Relaxed structures from a DFT study of these cases:
- solid C4H9F3Ge (SMILES [CH3][Ge]([CH3])([CH3])[C](F)(F)F); molecular crystal, 2 formula units per primitive cell, hypothetical packing copied from the Si analogue
- gaseous C4H9F3Ge (SMILES [CH3][Ge]([CH3])([CH3])[C](F)(F)F); 2 formula units per primitive cell, hypothetical packing copied from the Si analogue

They can include metastable forms, forms that only their symmetry keeps from distorting, and reference structures, such as a clean host or a free molecule. Many lattices were held, and may come from another functional.

The crystal (C4H9F3Ge), relaxed in rev-vdW-DF2 with the lattice free:
{"group": "P2_1/m", "cell": {"a": 6.316, "b": 9.384, "c": 6.4, "beta": 103.62}, "sites": [["C", "2e", 0.3033, 0.75, 0.4031], ["C", "2e", 0.3836, 0.25, 0.1338], ["C", "4f", 0.1553, 0.5763, 0.7677], ["F", "2e", 0.096, 0.75, 0.2717], ["F", "4f", 0.4063, 0.6327, 0.3405], ["Ge", "2e", 0.308, 0.75, 0.7215], ["H", "2e", 0.3656, 0.25, 0.9588], ["H", "4f", 0.0113, 0.0767, 0.334], ["H", "4f", 0.147, 0.5713, 0.9372], ["H", "4f", 0.242, 0.0181, 0.7298], ["H", "4f", 0.304, 0.1543, 0.1785]]}

A free molecule (4 C, 3 F, 1 Ge and 9 H atoms), relaxed in rev-vdW-DF2:
17
pbc="F F F"
H 2.04 1.51 -0.343
H 0.982 1.554 -1.783
H 2.125 0.2 -1.555
H -0.553 -1.887 -1.763
H -1.915 -1.572 -0.65
H -1.565 -0.431 -1.981
H 1.46 -1.971 0.978
H 0 -1.652 1.957
H 1.407 -0.555 2.067
F -1.67 2.151 -0.074
F -0.367 2.096 1.7
F -2.101 0.745 1.565
C 1.451 0.897 -1.038
C -1.114 -1.102 -1.237
C 0.813 -1.182 1.388
C -1.075 1.298 0.83
Ge 0.081 -0.098 -0.063
